Relaxed structures: Pnma YScO3(100) on Fm-3m KF(100)

2 cells of YScO3(100) on 6 of KF(100), with [001] along [001]; the film is strained by +0.3% and −2.6% in the plane and +0.9% along its normal. The learned potential PET-MAD placed the film on the substrate, for up to three pairs of terminations. DFT then relaxed up to 6 Å on each side of the interface, with the rest of the substrate held and the rest of the film rigid, and the same atoms of each slab alone.

The interface (42 F, 42 K, 84 O, 28 Sc and 28 Y atoms), relaxed in r2SCAN+rVV10:
224
Lattice="3.7311 3.7311 0 -11.1933 11.1933 0 0 0 50.4" pbc="T T F"
K 0 0 6.535
K -3.731 3.731 6.535
K 0 3.731 6.535
K -7.462 7.462 6.535
K -3.731 7.462 6.535
K -7.462 11.193 6.535
F 1.865 1.864 6.557
F -1.866 5.595 6.557
F 1.865 5.595 6.557
F -5.597 9.326 6.557
F -1.866 9.326 6.557
F -5.597 13.058 6.557
F 0.004 0.005 9.168
K -1.857 1.873 9.181
K 1.875 1.873 9.181
F -3.728 3.736 9.168
F 0.004 3.736 9.168
K -5.588 5.604 9.181
K -1.857 5.604 9.181
F -7.459 7.468 9.168
F -3.728 7.468 9.168
K -9.319 9.335 9.181
K -5.588 9.335 9.181
F -7.459 11.199 9.168
K 0 0 11.825
F -1.866 1.866 11.825
F 1.866 1.866 11.825
K -3.731 3.731 11.825
K 0 3.731 11.825
F -5.597 5.597 11.825
F -1.866 5.597 11.825
K -7.462 7.462 11.825
K -3.731 7.462 11.825
F -9.328 9.328 11.825
F -5.597 9.328 11.825
K -7.462 11.193 11.825
F 0 0 14.463
K -1.866 1.866 14.463
K 1.866 1.866 14.463
F -3.731 3.731 14.463
F 0 3.731 14.463
K -5.597 5.597 14.463
K -1.866 5.597 14.463
F -7.462 7.462 14.463
F -3.731 7.462 14.463
K -9.328 9.328 14.463
K -5.597 9.328 14.463
F -7.462 11.193 14.463
K 0 0 17.101
F -1.866 1.866 17.101
F 1.866 1.866 17.101
K -3.731 3.731 17.101
K 0 3.731 17.101
F -5.597 5.597 17.101
F -1.866 5.597 17.101
K -7.462 7.462 17.101
K -3.731 7.462 17.101
F -9.328 9.328 17.101
F -5.597 9.328 17.101
K -7.462 11.193 17.101
K -1.835 1.865 19.677
F -3.63 3.732 19.737
K -5.531 5.63 19.693
K -1.854 5.679 19.725
F -3.721 7.577 19.735
K -5.615 9.288 19.674
K -9.361 12.986 19.721
F 0.015 3.749 19.765
F 3.651 3.687 19.779
F -3.792 11.197 19.769
F -7.461 11.086 19.884
K -5.68 13.033 19.909
F -5.446 5.868 22.137
F 1.624 1.748 22.168
F -1.671 5.713 22.193
K -3.793 4.047 22.424
K 0.076 3.798 22.504
K -3.727 10.984 22.473
K -7.747 11.225 22.674
F -5.664 12.737 22.677
K -3.47 7.553 22.803
K -7.568 14.726 22.794
F -1.82 3.333 24.15
F -7.123 9.064 24.122
O -4.317 10.089 24.82
O 1.195 4.443 24.865
O -1.769 7.61 24.916
O -7.491 13.26 24.93
O 0.688 1.476 25.426
O -4.796 7.13 25.376
Y -5.334 12.261 25.414
Y 0.263 6.562 25.632
Sc -5.728 8.991 25.727
Sc -0.184 3.327 25.782
Sc -2.976 6.313 25.937
Sc -8.631 11.946 25.937
Y -2.567 9.429 26.071
O -6.8 10.844 26.078
Y 2.927 3.812 26.172
O -1.24 5.147 26.152
O -7.34 8.212 26.895
O -9.321 10.234 26.923
O -1.729 2.562 26.983
O -3.731 4.656 26.974
O 0.81 3.679 27.578
O -2.724 7.297 27.605
O -4.805 9.304 27.565
O -8.329 12.886 27.618
Y -7.268 10.231 28.246
Y -1.696 4.628 28.313
O -5.797 6.2 28.298
O -0.202 0.578 28.352
Sc -3.949 10.839 28.632
Sc 1.649 5.211 28.698
Sc -1.148 8.075 28.687
Sc -6.716 13.646 28.674
O -0.225 6.164 28.958
O -5.82 11.76 28.971
Y 1.244 2.064 29.105
Y -4.372 7.698 29.088
O -1.291 3.018 29.82
O -3.329 5.064 29.821
O -6.867 8.622 29.784
O -8.914 10.674 29.796
O 1.332 4.154 30.447
O -2.223 7.709 30.448
O -4.265 9.751 30.447
O -7.819 13.305 30.448
O 0.698 1.488 31.234
Y 0.325 6.715 31.162
O -4.899 7.085 31.234
Y -5.271 12.312 31.162
Sc -0.223 3.366 31.558
Sc -3.021 6.163 31.558
Sc -5.819 8.963 31.558
Sc -8.617 11.759 31.558
O -1.143 5.241 31.882
O -6.739 10.838 31.882
Y 2.962 3.745 31.952
Y -2.634 9.342 31.952
O -1.775 2.578 32.67
O -3.816 4.617 32.669
O -7.371 8.175 32.67
O -9.413 10.213 32.669
O 0.847 3.685 33.331
O -2.709 7.24 33.329
O -4.75 9.281 33.331
O -8.306 12.837 33.329
Y -1.703 4.676 34.047
Y -7.299 10.273 34.047
O -0.21 0.576 34.117
O -5.807 6.172 34.117
Sc 1.644 5.23 34.44
Sc -1.155 8.027 34.44
Sc -3.953 10.827 34.44
Sc -6.752 13.624 34.44
Y 1.257 2.053 34.836
O -0.235 6.152 34.764
Y -4.339 7.649 34.836
O -5.832 11.748 34.764
O -1.29 3.046 35.551
O -3.332 5.083 35.554
O -6.886 8.642 35.551
O -8.928 10.68 35.554
O 1.332 4.154 36.212
O -2.223 7.709 36.214
O -4.265 9.751 36.212
O -7.819 13.305 36.214
Y 0.325 6.715 36.927
Y -5.271 12.312 36.927
O 0.698 1.488 37
O -4.899 7.085 37
Sc -0.223 3.366 37.324
Sc -3.021 6.163 37.324
Sc -5.819 8.963 37.324
Sc -8.617 11.759 37.324
O -1.143 5.241 37.647
O -6.739 10.838 37.647
Y 2.962 3.745 37.718
Y -2.634 9.342 37.718
O -1.775 2.578 38.436
O -3.816 4.617 38.434
O -7.371 8.175 38.436
O -9.413 10.213 38.434
O 0.87 3.681 39.052
O -2.704 7.256 39.051
O -4.727 9.278 39.052
O -8.301 12.852 39.051
Y -1.718 4.668 39.792
Y -7.314 10.265 39.792
O -0.226 0.565 39.949
O -5.823 6.162 39.949
Sc 1.604 5.219 40.2
Sc -1.167 7.988 40.202
Sc -3.993 10.816 40.2
Sc -6.764 13.585 40.202
Y 1.285 2.075 40.596
O -0.251 6.136 40.561
Y -4.312 7.671 40.596
O -5.848 11.732 40.561
O -1.287 3.035 41.27
O -3.352 5.099 41.269
O -6.884 8.631 41.27
O -8.949 10.695 41.269
O 1.262 4.071 41.888
O -2.316 7.648 41.886
O -4.334 9.668 41.888
O -7.913 13.245 41.886
Y 0.232 6.616 42.821
Y -5.365 12.213 42.821
O 0.85 1.64 42.902
O -4.746 7.237 42.902
Sc -0.403 3.339 43.02
Sc -3.047 5.983 43.019
Sc -6 8.936 43.02
Sc -8.644 11.579 43.019
Y 3.086 3.876 43.232
Y -2.51 9.473 43.232
O -1.236 5.151 43.411
O -6.832 10.748 43.411
O -1.698 2.076 43.881
O -4.313 4.686 43.879
O -7.295 7.673 43.881
O -9.91 10.283 43.879

The strained slab of Pnma YScO3(100) alone (84 O, 28 Sc and 28 Y atoms), relaxed in r2SCAN+rVV10:
140
Lattice="3.7311 3.7311 0 -11.1933 11.1933 0 0 0 32" pbc="T T F"
O 1.234 4.651 6.563
O -1.756 7.641 6.562
O -4.363 10.248 6.562
O -7.352 13.237 6.562
O 0.765 1.575 7.022
O -4.832 7.172 7.023
Y 0.181 6.587 7.199
Y -5.416 12.184 7.198
Sc -0.061 3.388 7.42
Sc -3.019 6.346 7.419
Sc -5.658 8.984 7.42
Sc -8.616 11.943 7.419
O -1.319 5.088 7.524
O -6.915 10.685 7.524
Y 3.031 3.842 7.623
Y -2.566 9.438 7.623
O -1.722 2.662 8.544
O -3.744 4.685 8.544
O -7.318 8.26 8.544
O -9.341 10.282 8.543
O 0.825 3.701 9.17
O -2.706 7.232 9.17
O -4.771 9.298 9.17
O -8.303 12.828 9.17
Y -1.744 4.663 9.838
Y -7.342 10.26 9.838
O -0.209 0.601 9.878
O -5.805 6.199 9.879
Sc 1.667 5.248 10.237
Sc -1.158 8.075 10.235
Sc -3.929 10.846 10.237
Sc -6.755 13.671 10.235
O -0.233 6.174 10.476
O -5.83 11.77 10.476
Y 1.257 2.067 10.655
Y -4.339 7.665 10.654
O -1.325 3.058 11.38
O -3.351 5.085 11.379
O -6.922 8.655 11.38
O -8.948 10.682 11.379
O 1.317 4.164 12.006
O -2.237 7.718 12.008
O -4.279 9.76 12.006
O -7.834 13.315 12.008
Y 0.311 6.725 12.721
Y -5.286 12.321 12.721
O 0.683 1.498 12.793
O -4.913 7.094 12.793
Sc -0.237 3.375 13.118
Sc -3.035 6.172 13.118
Sc -5.834 8.972 13.118
Sc -8.632 11.768 13.118
O -1.157 5.25 13.441
O -6.754 10.847 13.441
Y 2.948 3.754 13.512
Y -2.649 9.351 13.512
O -1.789 2.587 14.23
O -3.831 4.626 14.228
O -7.386 8.184 14.23
O -9.427 10.223 14.228
O 0.832 3.694 14.89
O -2.723 7.25 14.888
O -4.764 9.291 14.89
O -8.32 12.846 14.888
Y -1.717 4.685 15.606
Y -7.314 10.282 15.606
O -0.225 0.585 15.676
O -5.821 6.182 15.676
Sc 1.63 5.239 15.999
Sc -1.169 8.036 15.999
Sc -3.967 10.836 15.999
Sc -6.766 13.633 15.999
O -0.249 6.161 16.323
O -5.846 11.758 16.323
Y 1.243 2.062 16.395
Y -4.354 7.659 16.395
O -1.304 3.055 17.11
O -3.346 5.092 17.113
O -6.901 8.651 17.11
O -8.943 10.689 17.113
O 1.317 4.164 17.772
O -2.237 7.718 17.773
O -4.279 9.76 17.772
O -7.834 13.315 17.773
Y 0.311 6.725 18.487
Y -5.286 12.321 18.487
O 0.683 1.498 18.559
O -4.913 7.094 18.559
Sc -0.237 3.375 18.883
Sc -3.035 6.172 18.883
Sc -5.834 8.972 18.883
Sc -8.632 11.768 18.883
O -1.157 5.25 19.207
O -6.754 10.847 19.207
Y 2.948 3.754 19.277
Y -2.649 9.351 19.277
O -1.789 2.587 19.995
O -3.831 4.626 19.993
O -7.386 8.184 19.995
O -9.427 10.223 19.993
O 0.855 3.69 20.611
O -2.719 7.265 20.61
O -4.742 9.287 20.611
O -8.315 12.862 20.61
Y -1.732 4.678 21.352
Y -7.328 10.274 21.352
O -0.241 0.574 21.509
O -5.837 6.171 21.509
Sc 1.59 5.228 21.759
Sc -1.181 7.997 21.761
Sc -4.007 10.825 21.759
Sc -6.778 13.594 21.761
O -0.265 6.145 22.12
O -5.862 11.742 22.12
Y 1.27 2.084 22.155
Y -4.326 7.68 22.155
O -1.301 3.044 22.829
O -3.366 5.108 22.829
O -6.898 8.64 22.829
O -8.963 10.705 22.829
O 1.248 4.08 23.447
O -2.331 7.657 23.446
O -4.348 9.677 23.447
O -7.927 13.254 23.446
Y 0.218 6.625 24.38
Y -5.379 12.222 24.38
O 0.836 1.649 24.462
O -4.761 7.246 24.462
Sc -0.418 3.348 24.579
Sc -3.061 5.992 24.578
Sc -6.014 8.945 24.579
Sc -8.658 11.589 24.578
Y 3.072 3.885 24.791
Y -2.525 9.482 24.791
O -1.25 5.16 24.971
O -6.847 10.757 24.971
O -1.713 2.085 25.441
O -4.327 4.695 25.438
O -7.309 7.682 25.441
O -9.924 10.292 25.438
